Relaxed surfaces of Sc2Os (I4/mmm)

Miller indices refer to the conventional cell with roughly a = 3.2 Å, c = 11.4 Å. A slab's termination, or an adsorbate's site, needn't be the most stable one. Unless it was free, the lattice is the bulk crystal's, which may come from another functional.

A (001) slab (3 Os and 6 Sc atoms), relaxed in r2SCAN:
9
Lattice="3.2256 0 0 0 3.2256 0 0 0 29.6025" pbc="T T F"
Sc 0 0 7.438
Os 1.613 1.613 8.932
Sc 0 0 10.491
Sc 1.613 1.613 13.275
Os 0 0 14.801
Sc 1.613 1.613 16.328
Sc 0 0 19.111
Os 1.613 1.613 20.67
Sc 0 0 22.165
